Relaxed structures: I41/amd Sn(100) on Pm-3m MgAg(110)

5 cells of Sn(100) on 6 of MgAg(110), with [010] along [1-11]; the film is strained by +1.1% and −2.5% in the plane and +0.8% along its normal. The learned potential PET-MAD placed the film on the substrate, for up to three pairs of terminations. DFT then relaxed up to 6 Å on each side of the interface, with the rest of the substrate held and the rest of the film rigid, and the same atoms of each slab alone.

The interface (Ag30Mg30Sn40), relaxed in r2SCAN+rVV10:
100
Lattice="3.2858 4.6468 0 -13.1432 9.2937 0 0 0 34.56" pbc="T T F"
Mg 0.001 0.001 6.867
Mg -6.571 4.648 6.867
Mg -3.285 4.648 6.867
Mg 0.001 4.648 6.867
Mg -9.856 9.295 6.867
Mg -6.571 9.295 6.867
Ag -1.642 2.325 7.083
Ag 1.644 2.325 7.083
Ag -8.213 6.972 7.083
Ag -4.927 6.972 7.083
Ag -1.642 6.972 7.083
Ag -8.213 11.618 7.083
Ag -4.929 4.645 9.223
Ag -1.643 4.645 9.223
Ag 1.643 4.645 9.223
Ag -11.501 9.292 9.223
Ag -8.215 9.292 9.223
Ag -4.929 9.292 9.223
Mg 0.001 2.321 9.298
Mg -6.571 6.968 9.298
Mg -3.285 6.968 9.298
Mg 0.001 6.968 9.298
Mg -9.857 11.615 9.298
Mg -6.571 11.615 9.298
Mg 0 0 11.563
Ag -1.643 2.323 11.563
Ag 1.643 2.323 11.563
Mg -6.572 4.647 11.563
Mg -3.286 4.647 11.563
Mg 0 4.647 11.563
Ag -8.214 6.97 11.563
Ag -4.929 6.97 11.563
Ag -1.643 6.97 11.563
Mg -9.857 9.294 11.563
Mg -6.572 9.294 11.563
Ag -8.214 11.617 11.563
Mg 0.035 2.317 13.81
Mg -9.85 6.977 13.834
Mg -6.586 6.99 13.839
Mg -3.254 6.972 13.798
Mg -0.048 6.977 13.806
Ag -1.646 4.602 13.895
Ag 1.625 4.682 13.91
Ag -4.901 9.295 13.895
Mg -9.878 11.62 13.888
Ag -4.935 4.689 13.96
Ag -11.504 9.28 13.971
Ag -8.223 9.31 13.952
Ag -1.652 2.323 15.962
Ag -4.843 6.99 16.013
Ag -8.241 6.992 16.136
Ag -1.679 6.995 16.124
Ag -8.118 11.649 16.136
Ag 1.475 2.297 16.222
Mg -3.258 4.629 16.239
Mg 3.183 4.56 16.225
Mg -0.057 4.707 16.22
Mg -6.507 9.258 16.187
Mg -6.556 4.691 16.269
Mg -9.846 9.394 16.264
Sn -9.699 11.464 18.686
Sn -1.977 2.346 18.752
Sn -4.712 4.152 18.841
Sn -1.896 5.717 18.809
Sn -7.297 6.135 18.831
Sn -4.598 7.673 18.77
Sn -9.883 7.86 18.819
Sn 0.795 3.876 18.915
Sn -12.417 9.947 18.933
Sn -7.211 9.482 19.001
Sn 0.413 0.699 21.841
Sn -2.229 2.524 21.785
Sn 1.002 3.768 21.835
Sn -4.872 4.38 21.794
Sn -1.659 5.598 21.791
Sn -7.506 6.221 21.806
Sn -4.298 7.469 21.787
Sn -10.117 8.128 21.81
Sn -9.534 11.21 21.765
Sn -6.908 9.287 21.869
Sn -1.933 2.321 24.79
Sn 0.666 3.965 24.787
Sn -4.562 4.179 24.79
Sn -1.962 5.824 24.787
Sn -7.191 6.038 24.79
Sn -4.591 7.683 24.787
Sn -9.819 7.897 24.79
Sn -7.22 9.541 24.787
Sn -12.448 9.755 24.79
Sn -9.848 11.4 24.787
Sn 0.403 0.668 27.755
Sn -2.226 2.526 27.755
Sn 0.968 3.753 27.751
Sn -4.854 4.385 27.755
Sn -1.661 5.612 27.751
Sn -7.483 6.244 27.755
Sn -4.29 7.471 27.751
Sn -10.112 8.102 27.755
Sn -6.918 9.33 27.751
Sn -9.547 11.188 27.751

The strained slab of I41/amd Sn(100) alone (Sn40), relaxed in r2SCAN+rVV10:
40
Lattice="3.2858 4.6468 0 -13.1432 9.2937 0 0 0 22.4" pbc="T T F"
Sn 0.421 0.654 6.786
Sn -2.207 2.512 6.786
Sn 0.941 3.77 6.784
Sn -4.836 4.371 6.787
Sn -1.688 5.629 6.783
Sn -7.464 6.23 6.786
Sn -4.316 7.487 6.783
Sn -10.093 8.089 6.787
Sn -6.945 9.346 6.784
Sn -9.573 11.205 6.782
Sn 0.427 0.65 9.708
Sn -2.202 2.509 9.708
Sn 0.935 3.776 9.706
Sn -4.83 4.367 9.709
Sn -1.694 5.635 9.705
Sn -7.459 6.226 9.708
Sn -4.322 7.494 9.706
Sn -10.088 8.085 9.709
Sn -6.951 9.352 9.706
Sn -9.579 11.211 9.705
Sn -1.936 2.323 12.68
Sn 0.664 3.968 12.677
Sn -4.565 4.182 12.68
Sn -1.965 5.827 12.677
Sn -7.193 6.041 12.68
Sn -4.594 7.685 12.677
Sn -9.822 7.899 12.68
Sn -7.222 9.544 12.677
Sn -12.451 9.758 12.68
Sn -9.851 11.403 12.677
Sn 0.4 0.67 15.645
Sn -2.228 2.529 15.645
Sn 0.965 3.756 15.641
Sn -4.857 4.388 15.645
Sn -1.664 5.615 15.641
Sn -7.486 6.246 15.645
Sn -4.292 7.473 15.641
Sn -10.114 8.105 15.645
Sn -6.921 9.332 15.641
Sn -9.549 11.191 15.641
